Relaxed structures from a DFT study of these cases:
- the etch step (*Si)GeF3 + F2(g) → *SiF + GeF4(g) (F2 breaking the last Ge-Si back bond; once the site has reacted with 2 F2) on Si0.5Ge0.5(100)-(2×1), with one F on each dimer atom
- the etch step F2(g) → 2 F (together on a further Si), with the surface's Ge-Si and Si-F parted (the first reaction of F2 near the Ge-Si back bond of (*Si)GeF3; once the site has reacted with 2 F2) on Si0.5Ge0.5(100)-(2×1), with one F on each dimer atom

They can include metastable forms and reference structures, such as a clean host or a free molecule. Learned potentials proposed many of the starting structures, and made any amorphous part.

A slab (F12Ge28H16Si28), relaxed in r2SCAN+rVV10 with the first 32 atoms held:
84
Lattice="11.0667 0 0 0 11.0667 0 0 0 27.5" pbc="T T F"
H 3.6 0.84 6.01
H 9.12 0.84 6.01
H 4.7 1.92 6.02
H 10.26 1.95 6.04
H 0.81 3.58 6.04
H 6.37 3.6 6.02
H 1.93 4.68 6.03
H 7.48 4.72 6.05
H 9.13 6.33 6.04
H 3.58 6.37 6
H 4.72 7.49 6.04
H 10.24 7.5 6.04
H 0.83 9.1 6.05
H 6.34 9.12 6.04
H 1.93 10.23 6.02
H 7.47 10.22 6.02
Ge 2.77 0 6.96
Ge 8.3 0 6.96
Si 0 2.77 6.96
Ge 5.53 2.77 6.96
Ge 2.77 5.53 6.96
Si 8.3 5.53 6.96
Si 0 8.3 6.96
Si 5.53 8.3 6.96
Si 1.38 1.38 8.34
Ge 6.92 1.38 8.34
Si 4.15 4.15 8.34
Ge 9.68 4.15 8.34
Si 1.38 6.92 8.34
Si 6.92 6.92 8.34
Ge 4.15 9.68 8.34
Ge 9.68 9.68 8.34
Si 2.725 2.802 9.672
Si 0.042 5.515 9.699
Ge 5.557 5.522 9.722
Ge 2.75 8.279 9.712
Si 8.254 8.303 9.688
Si 5.547 11.046 9.717
Ge 0.001 0.032 9.753
Ge 8.318 2.759 9.807
Ge 4.132 1.399 10.998
Ge 9.681 6.929 10.995
Si 1.439 9.714 11.042
Si 1.351 4.12 11.115
Si 6.963 4.216 11.14
Si 9.689 1.358 11.204
Ge 4.131 6.896 11.157
Ge 6.886 9.643 11.164
Ge 0.043 8.335 12.347
Ge 5.545 2.788 12.406
Si 2.788 11.058 12.383
Si 0 2.738 12.518
Si 8.352 5.619 12.467
Ge 2.715 5.496 12.573
Si 5.454 8.283 12.579
Ge 8.319 11.022 12.635
Si 1.403 1.295 13.784
Si 6.785 6.774 13.827
Ge 6.818 1.375 13.946
Ge 4.121 4.051 13.949
Ge 9.663 4.176 13.865
Ge 1.316 6.981 13.921
Si 4.097 9.75 13.867
Si 9.872 9.657 13.858
F 9.294 8.424 14.771
Si 4.995 0.427 15.142
Ge 3.225 2.116 15.093
Ge 7.747 3.291 15.107
Si 5.951 4.98 15.102
Ge 2.244 8.896 15.12
Si 0.51 10.648 15.099
Si 0.005 5.504 15.232
F 7.322 9.863 15.454
Ge 7.04 8.158 15.75
F 1.04 4.522 15.934
F 5.369 8.289 16.213
F 10.228 6.224 16.357
F 0.111 0.034 16.572
F 5.697 5.454 16.604
F 5.263 0.131 16.678
F 2.782 2.44 16.743
F 8.221 2.963 16.748
F 2.584 8.485 16.771
F 7.889 7.822 17.183

A slab (F14Ge28H16Si28), relaxed in r2SCAN+rVV10 with the first 32 atoms held:
86
Lattice="11.0667 0 0 0 11.0667 0 0 0 27.5" pbc="T T F"
H 3.6 0.84 6.01
H 9.12 0.84 6.01
H 4.7 1.92 6.02
H 10.26 1.95 6.04
H 0.81 3.58 6.04
H 6.37 3.6 6.02
H 1.93 4.68 6.03
H 7.48 4.72 6.05
H 9.13 6.33 6.04
H 3.58 6.37 6
H 4.72 7.49 6.04
H 10.24 7.5 6.04
H 0.83 9.1 6.05
H 6.34 9.12 6.04
H 1.93 10.23 6.02
H 7.47 10.22 6.02
Ge 2.77 0 6.96
Ge 8.3 0 6.96
Si 0 2.77 6.96
Ge 5.53 2.77 6.96
Ge 2.77 5.53 6.96
Si 8.3 5.53 6.96
Si 0 8.3 6.96
Si 5.53 8.3 6.96
Si 1.38 1.38 8.34
Ge 6.92 1.38 8.34
Si 4.15 4.15 8.34
Ge 9.68 4.15 8.34
Si 1.38 6.92 8.34
Si 6.92 6.92 8.34
Ge 4.15 9.68 8.34
Ge 9.68 9.68 8.34
Si 2.724 2.803 9.672
Si 0.043 5.515 9.7
Ge 5.557 5.523 9.722
Ge 2.75 8.279 9.713
Si 8.255 8.302 9.688
Si 5.547 11.046 9.717
Ge 0.001 0.033 9.753
Ge 8.318 2.76 9.807
Ge 4.129 1.398 10.995
Ge 9.681 6.926 10.997
Si 1.438 9.714 11.042
Si 1.352 4.12 11.117
Si 6.963 4.217 11.139
Si 9.69 1.361 11.203
Ge 4.132 6.896 11.158
Ge 6.887 9.64 11.164
Ge 0.042 8.335 12.347
Ge 5.54 2.791 12.399
Si 2.788 11.058 12.383
Si 0.001 2.74 12.521
Si 8.354 5.616 12.471
Ge 2.717 5.496 12.575
Si 5.456 8.28 12.581
Ge 8.319 11.022 12.629
Si 1.405 1.296 13.785
Si 6.787 6.769 13.832
Ge 6.814 1.375 13.93
Ge 9.666 4.177 13.875
Ge 1.318 6.981 13.921
Si 4.098 9.749 13.867
Si 9.872 9.661 13.856
Ge 4.125 4.051 13.952
F 9.289 8.433 14.771
Si 4.998 0.428 15.139
Ge 3.226 2.116 15.093
Ge 7.746 3.277 15.1
Si 5.956 4.976 15.111
Ge 2.243 8.897 15.12
Si 0.509 10.65 15.099
Si 0.004 5.515 15.239
F 7.303 9.867 15.424
Ge 7.038 8.164 15.746
F 1.03 4.537 15.958
F 5.367 8.284 16.211
F 10.227 6.259 16.348
F 0.108 0.034 16.571
F 5.701 5.448 16.613
F 5.272 0.136 16.675
F 2.782 2.442 16.742
F 8.208 2.879 16.733
F 2.583 8.488 16.771
F 7.893 7.865 17.183
F 8.484 4.817 18.225
F 8.721 5.906 19.076

A slab (F14Ge28H16Si28), relaxed in r2SCAN+rVV10 with the first 32 atoms held:
86
Lattice="11.0667 0 0 0 11.0667 0 0 0 27.5" pbc="T T F"
H 3.6 0.84 6.01
H 9.12 0.84 6.01
H 4.7 1.92 6.02
H 10.26 1.95 6.04
H 0.81 3.58 6.04
H 6.37 3.6 6.02
H 1.93 4.68 6.03
H 7.48 4.72 6.05
H 9.13 6.33 6.04
H 3.58 6.37 6
H 4.72 7.49 6.04
H 10.24 7.5 6.04
H 0.83 9.1 6.05
H 6.34 9.12 6.04
H 1.93 10.23 6.02
H 7.47 10.22 6.02
Ge 2.77 0 6.96
Ge 8.3 0 6.96
Si 0 2.77 6.96
Ge 5.53 2.77 6.96
Ge 2.77 5.53 6.96
Si 8.3 5.53 6.96
Si 0 8.3 6.96
Si 5.53 8.3 6.96
Si 1.38 1.38 8.34
Ge 6.92 1.38 8.34
Si 4.15 4.15 8.34
Ge 9.68 4.15 8.34
Si 1.38 6.92 8.34
Si 6.92 6.92 8.34
Ge 4.15 9.68 8.34
Ge 9.68 9.68 8.34
Si 2.723 2.803 9.672
Si 0.042 5.515 9.7
Ge 5.557 5.523 9.722
Ge 2.75 8.279 9.712
Si 8.255 8.302 9.688
Si 5.547 11.046 9.717
Ge 0.001 0.033 9.753
Ge 8.318 2.76 9.807
Ge 4.129 1.398 10.995
Ge 9.68 6.926 10.998
Si 1.438 9.714 11.042
Si 1.351 4.12 11.117
Si 6.964 4.216 11.14
Si 9.69 1.361 11.204
Ge 4.133 6.896 11.156
Ge 6.887 9.641 11.164
Ge 0.042 8.335 12.346
Ge 5.54 2.79 12.4
Si 2.788 11.058 12.383
Si 0 2.741 12.523
Si 8.353 5.616 12.473
Ge 2.718 5.496 12.573
Si 5.455 8.281 12.58
Ge 8.32 11.022 12.629
Si 1.404 1.295 13.784
Si 6.786 6.77 13.832
Ge 6.813 1.375 13.931
Ge 9.666 4.178 13.878
Ge 1.319 6.982 13.918
Si 4.098 9.75 13.867
Si 9.872 9.66 13.856
Ge 4.124 4.051 13.952
F 9.288 8.431 14.768
Si 4.997 0.429 15.139
Ge 3.225 2.116 15.093
Ge 7.744 3.278 15.101
Si 5.955 4.976 15.11
Ge 2.244 8.896 15.119
Si 0.509 10.649 15.099
Si 0.007 5.518 15.239
F 7.307 9.867 15.431
Ge 7.037 8.164 15.746
F 1.034 4.539 15.955
F 5.366 8.287 16.211
F 10.236 6.265 16.35
F 0.11 0.034 16.572
F 5.7 5.449 16.612
F 5.271 0.135 16.674
F 2.781 2.442 16.742
F 8.198 2.878 16.736
F 2.583 8.484 16.77
F 7.89 7.855 17.182
F 8.544 4.816 18.221
F 8.835 5.907 19.054

A slab (F10Ge27H16Si28), relaxed in r2SCAN+rVV10 with the first 32 atoms held:
81
Lattice="11.0667 0 0 0 11.0667 0 0 0 27.5" pbc="T T F"
H 3.6 0.84 6.01
H 9.12 0.84 6.01
H 4.7 1.92 6.02
H 10.26 1.95 6.04
H 0.81 3.58 6.04
H 6.37 3.6 6.02
H 1.93 4.68 6.03
H 7.48 4.72 6.05
H 9.13 6.33 6.04
H 3.58 6.37 6
H 4.72 7.49 6.04
H 10.24 7.5 6.04
H 0.83 9.1 6.05
H 6.34 9.12 6.04
H 1.93 10.23 6.02
H 7.47 10.22 6.02
Ge 2.77 0 6.96
Ge 8.3 0 6.96
Si 0 2.77 6.96
Ge 5.53 2.77 6.96
Ge 2.77 5.53 6.96
Si 8.3 5.53 6.96
Si 0 8.3 6.96
Si 5.53 8.3 6.96
Si 1.38 1.38 8.34
Ge 6.92 1.38 8.34
Si 4.15 4.15 8.34
Ge 9.68 4.15 8.34
Si 1.38 6.92 8.34
Si 6.92 6.92 8.34
Ge 4.15 9.68 8.34
Ge 9.68 9.68 8.34
Si 2.725 2.806 9.669
Si 0.047 5.528 9.704
Ge 5.542 5.528 9.711
Si 8.265 8.3 9.686
Si 5.556 11.045 9.711
Ge 0.013 0.016 9.762
Ge 8.331 2.74 9.761
Ge 2.718 8.294 9.767
Ge 4.112 1.372 10.979
Si 6.923 4.13 11.05
Ge 9.658 6.907 11.012
Si 1.377 4.147 11.115
Si 9.738 1.414 11.162
Ge 4.173 6.924 11.186
Si 1.327 9.663 11.159
Ge 6.933 9.675 11.154
Si 8.289 5.495 12.336
Ge 5.516 2.77 12.384
Si 2.776 11.042 12.37
Si 0.044 2.766 12.521
Ge 8.368 0.053 12.568
Ge 2.733 5.529 12.582
Si 5.562 8.298 12.597
Ge 10.915 8.311 12.552
Si 1.515 1.377 13.781
Ge 9.656 4.192 13.826
Si 6.937 6.757 13.774
Si 4.145 9.757 13.814
Ge 6.854 1.412 13.913
Ge 4.209 4.13 13.943
Ge 1.318 6.978 13.969
Si 9.812 9.906 14.02
F 8.04 7.49 14.687
Si 5.049 0.428 15.094
Ge 3.334 2.188 15.094
Ge 7.764 3.319 15.113
Si 6.03 5.074 15.126
Ge 2.306 8.915 15.089
Si 0.645 10.744 15.092
Si 11.05 5.497 15.241
F 8.93 9.584 15.318
F 0.955 4.463 15.961
F 10.211 6.243 16.355
F 5.41 0 16.584
F 0.29 0.096 16.587
F 5.681 5.537 16.61
F 2.878 2.472 16.748
F 8.26 2.927 16.735
F 2.778 8.528 16.721

A slab (F10Ge27H16Si28), relaxed in r2SCAN+rVV10 with the first 32 atoms held:
81
Lattice="11.0667 0 0 0 11.0667 0 0 0 27.5" pbc="T T F"
H 3.6 0.84 6.01
H 9.12 0.84 6.01
H 4.7 1.92 6.02
H 10.26 1.95 6.04
H 0.81 3.58 6.04
H 6.37 3.6 6.02
H 1.93 4.68 6.03
H 7.48 4.72 6.05
H 9.13 6.33 6.04
H 3.58 6.37 6
H 4.72 7.49 6.04
H 10.24 7.5 6.04
H 0.83 9.1 6.05
H 6.34 9.12 6.04
H 1.93 10.23 6.02
H 7.47 10.22 6.02
Ge 2.77 0 6.96
Ge 8.3 0 6.96
Si 0 2.77 6.96
Ge 5.53 2.77 6.96
Ge 2.77 5.53 6.96
Si 8.3 5.53 6.96
Si 0 8.3 6.96
Si 5.53 8.3 6.96
Si 1.38 1.38 8.34
Ge 6.92 1.38 8.34
Si 4.15 4.15 8.34
Ge 9.68 4.15 8.34
Si 1.38 6.92 8.34
Si 6.92 6.92 8.34
Ge 4.15 9.68 8.34
Ge 9.68 9.68 8.34
Si 2.723 2.806 9.669
Si 0.038 5.519 9.703
Ge 5.557 5.515 9.719
Ge 2.742 8.281 9.716
Si 8.263 8.298 9.686
Si 5.554 11.042 9.711
Ge -0.001 0.033 9.754
Ge 8.318 2.767 9.813
Ge 4.134 1.394 10.979
Ge 9.665 6.913 11.011
Si 1.35 4.124 11.114
Ge 4.128 6.885 11.145
Si 1.414 9.702 11.055
Si 9.7 1.371 11.206
Si 6.962 4.222 11.152
Ge 6.904 9.644 11.155
Si 2.775 0.006 12.357
Ge 5.549 2.767 12.395
Ge 0.017 8.321 12.377
Si 0.001 2.758 12.529
Si 8.302 5.657 12.507
Si 5.467 8.273 12.54
Ge 2.72 5.488 12.576
Ge 8.345 11.021 12.628
Si 1.443 1.333 13.781
Si 4.107 9.749 13.788
Ge 6.847 1.372 13.938
Ge 4.15 4.043 13.937
Ge 9.647 4.199 13.867
Si 6.727 6.824 13.906
Ge 1.323 6.973 13.933
Si 9.901 9.697 13.894
F 9.292 8.659 14.951
Si 5.018 0.391 15.093
Ge 3.271 2.117 15.095
Ge 7.746 3.292 15.123
Si 5.945 4.98 15.13
F 7.123 7.771 15.139
Ge 2.28 8.908 15.08
Si 0.57 10.689 15.083
Si 0.002 5.503 15.245
F 1.027 4.507 15.945
F 10.242 6.232 16.378
F 0.176 0.047 16.568
F 5.609 5.42 16.624
F 5.368 11.019 16.583
F 2.773 8.511 16.704
F 2.836 2.424 16.751
F 8.229 2.92 16.755

A slab (F14Ge28H16Si28), relaxed in r2SCAN+rVV10 with the first 32 atoms held:
86
Lattice="11.0667 0 0 0 11.0667 0 0 0 27.5" pbc="T T F"
H 3.6 0.84 6.01
H 9.12 0.84 6.01
H 4.7 1.92 6.02
H 10.26 1.95 6.04
H 0.81 3.58 6.04
H 6.37 3.6 6.02
H 1.93 4.68 6.03
H 7.48 4.72 6.05
H 9.13 6.33 6.04
H 3.58 6.37 6
H 4.72 7.49 6.04
H 10.24 7.5 6.04
H 0.83 9.1 6.05
H 6.34 9.12 6.04
H 1.93 10.23 6.02
H 7.47 10.22 6.02
Ge 2.77 0 6.96
Ge 8.3 0 6.96
Si 0 2.77 6.96
Ge 5.53 2.77 6.96
Ge 2.77 5.53 6.96
Si 8.3 5.53 6.96
Si 0 8.3 6.96
Si 5.53 8.3 6.96
Si 1.38 1.38 8.34
Ge 6.92 1.38 8.34
Si 4.15 4.15 8.34
Ge 9.68 4.15 8.34
Si 1.38 6.92 8.34
Si 6.92 6.92 8.34
Ge 4.15 9.68 8.34
Ge 9.68 9.68 8.34
Si 2.726 2.802 9.672
Si 0.042 5.517 9.699
Ge 5.556 5.522 9.722
Ge 2.747 8.28 9.713
Si 8.254 8.304 9.688
Si 5.548 11.046 9.717
Ge 0.001 0.031 9.753
Ge 8.319 2.758 9.806
Ge 4.134 1.398 10.997
Ge 9.683 6.933 10.996
Si 1.436 9.713 11.046
Si 1.351 4.12 11.113
Si 6.963 4.213 11.137
Si 9.689 1.358 11.204
Ge 4.13 6.896 11.156
Ge 6.89 9.645 11.166
Ge 5.546 2.787 12.407
Ge 0.037 8.34 12.358
Si 2.79 11.058 12.382
Si 0.003 2.737 12.517
Si 8.355 5.615 12.459
Ge 2.712 5.496 12.572
Si 5.455 8.283 12.574
Ge 8.321 11.025 12.64
Si 1.405 1.293 13.783
Si 6.78 6.76 13.812
Ge 4.113 4.044 13.946
Ge 9.666 4.177 13.86
Ge 1.315 6.979 13.924
Si 4.1 9.75 13.864
Si 9.869 9.665 13.876
Ge 6.82 1.377 13.951
F 9.281 8.441 14.792
Si 4.999 0.423 15.145
Ge 3.225 2.11 15.097
Ge 7.745 3.301 15.096
Si 5.943 4.975 15.09
Ge 2.248 8.893 15.117
Si 0.521 10.649 15.105
Si 11.066 5.506 15.234
F 7.242 9.836 15.355
Ge 7.016 8.139 15.732
F 1.027 4.526 15.946
F 5.35 8.255 16.212
F 10.213 6.229 16.351
F 0.169 0.043 16.587
F 5.703 5.448 16.595
F 5.272 0.121 16.68
F 2.781 2.445 16.744
F 8.217 3.03 16.754
F 2.585 8.487 16.77
F 7.877 7.845 17.17
F 8.48 0.669 17.311
F 8.63 10.389 17.684

A slab (F14Ge28H16Si28), relaxed in r2SCAN+rVV10 with the first 32 atoms held:
86
Lattice="11.0667 0 0 0 11.0667 0 0 0 27.5" pbc="T T F"
H 3.6 0.84 6.01
H 9.12 0.84 6.01
H 4.7 1.92 6.02
H 10.26 1.95 6.04
H 0.81 3.58 6.04
H 6.37 3.6 6.02
H 1.93 4.68 6.03
H 7.48 4.72 6.05
H 9.13 6.33 6.04
H 3.58 6.37 6
H 4.72 7.49 6.04
H 10.24 7.5 6.04
H 0.83 9.1 6.05
H 6.34 9.12 6.04
H 1.93 10.23 6.02
H 7.47 10.22 6.02
Ge 2.77 0 6.96
Ge 8.3 0 6.96
Si 0 2.77 6.96
Ge 5.53 2.77 6.96
Ge 2.77 5.53 6.96
Si 8.3 5.53 6.96
Si 0 8.3 6.96
Si 5.53 8.3 6.96
Si 1.38 1.38 8.34
Ge 6.92 1.38 8.34
Si 4.15 4.15 8.34
Ge 9.68 4.15 8.34
Si 1.38 6.92 8.34
Si 6.92 6.92 8.34
Ge 4.15 9.68 8.34
Ge 9.68 9.68 8.34
Si 2.726 2.802 9.673
Si 0.043 5.515 9.699
Ge 5.556 5.522 9.723
Ge 2.749 8.28 9.713
Si 8.254 8.304 9.688
Si 5.547 11.047 9.717
Ge 0.002 0.032 9.753
Ge 8.318 2.759 9.807
Ge 4.132 1.398 10.999
Ge 9.682 6.929 10.993
Si 1.438 9.714 11.044
Si 1.352 4.12 11.115
Si 6.963 4.215 11.139
Si 9.689 1.358 11.204
Ge 4.131 6.896 11.158
Ge 6.886 9.643 11.164
Ge 0.04 8.334 12.348
Ge 5.545 2.787 12.407
Si 2.789 11.057 12.385
Si 0.002 2.739 12.518
Si 8.354 5.618 12.463
Ge 2.715 5.497 12.574
Si 5.455 8.283 12.579
Ge 8.318 11.022 12.636
Si 1.406 1.298 13.784
Si 6.79 6.774 13.823
Ge 6.819 1.377 13.948
Ge 9.664 4.177 13.862
Ge 1.315 6.982 13.922
Si 4.098 9.749 13.871
Si 9.872 9.659 13.86
Ge 4.124 4.052 13.95
F 9.296 8.431 14.781
Si 4.996 0.429 15.144
Ge 3.226 2.118 15.095
Ge 7.75 3.293 15.105
Si 5.955 4.982 15.101
Ge 2.24 8.898 15.119
Si 0.51 10.652 15.098
Si 0.003 5.506 15.232
F 7.316 9.862 15.47
Ge 7.036 8.155 15.746
F 1.036 4.524 15.938
F 5.351 8.27 16.164
F 10.222 6.226 16.355
F 0.113 0.034 16.573
F 5.701 5.455 16.603
F 5.269 0.137 16.68
F 2.781 2.438 16.744
F 8.231 2.972 16.746
F 2.562 8.486 16.776
F 7.865 7.811 17.189
F 4.457 9.196 18.679
F 5.837 9.286 18.878

A slab (F14Ge28H16Si28), relaxed in r2SCAN+rVV10 with the first 32 atoms held:
86
Lattice="11.0667 0 0 0 11.0667 0 0 0 27.5" pbc="T T F"
H 3.6 0.84 6.01
H 9.12 0.84 6.01
H 4.7 1.92 6.02
H 10.26 1.95 6.04
H 0.81 3.58 6.04
H 6.37 3.6 6.02
H 1.93 4.68 6.03
H 7.48 4.72 6.05
H 9.13 6.33 6.04
H 3.58 6.37 6
H 4.72 7.49 6.04
H 10.24 7.5 6.04
H 0.83 9.1 6.05
H 6.34 9.12 6.04
H 1.93 10.23 6.02
H 7.47 10.22 6.02
Ge 2.77 0 6.96
Ge 8.3 0 6.96
Si 0 2.77 6.96
Ge 5.53 2.77 6.96
Ge 2.77 5.53 6.96
Si 8.3 5.53 6.96
Si 0 8.3 6.96
Si 5.53 8.3 6.96
Si 1.38 1.38 8.34
Ge 6.92 1.38 8.34
Si 4.15 4.15 8.34
Ge 9.68 4.15 8.34
Si 1.38 6.92 8.34
Si 6.92 6.92 8.34
Ge 4.15 9.68 8.34
Ge 9.68 9.68 8.34
Si 2.724 2.805 9.672
Si 0.043 5.516 9.699
Ge 5.554 5.522 9.72
Ge 2.749 8.28 9.713
Si 8.257 8.303 9.689
Si 5.546 11.047 9.716
Ge 0.002 0.028 9.754
Ge 8.319 2.757 9.807
Ge 4.132 1.401 10.995
Ge 9.688 6.932 10.997
Si 1.438 9.711 11.049
Si 1.352 4.124 11.117
Si 6.959 4.214 11.134
Si 9.69 1.355 11.204
Ge 4.129 6.895 11.156
Ge 6.886 9.643 11.162
Si 2.785 -0.001 12.381
Ge 5.547 2.785 12.406
Ge 0.054 8.324 12.365
Si 11.065 2.742 12.514
Si 8.344 5.624 12.453
Ge 2.717 5.499 12.581
Si 5.451 8.285 12.574
Ge 8.32 11.015 12.636
Si 1.403 1.305 13.784
Ge 9.648 4.183 13.844
Si 6.783 6.775 13.82
Ge 6.819 1.37 13.945
Ge 4.123 4.048 13.95
Si 9.871 9.65 13.863
Si 4.096 9.755 13.857
Ge 1.33 6.976 13.957
F 9.305 8.419 14.787
Si 4.995 0.425 15.142
Ge 3.227 2.117 15.099
Ge 7.75 3.287 15.099
Si 5.958 4.976 15.092
Ge 2.247 8.922 15.127
Si 0.503 10.66 15.094
Si 0.025 5.452 15.223
F 7.327 9.855 15.466
Ge 7.044 8.149 15.746
F 1.046 4.378 15.804
F 5.376 8.27 16.221
F 10.313 6.12 16.423
F 0.107 0.044 16.568
F 5.712 5.445 16.6
F 5.265 0.123 16.676
F 8.233 2.969 16.74
F 2.804 2.439 16.753
F 2.618 8.632 16.796
F 3.231 5.837 17.205
F 7.902 7.79 17.17
F 1.969 6.083 17.758
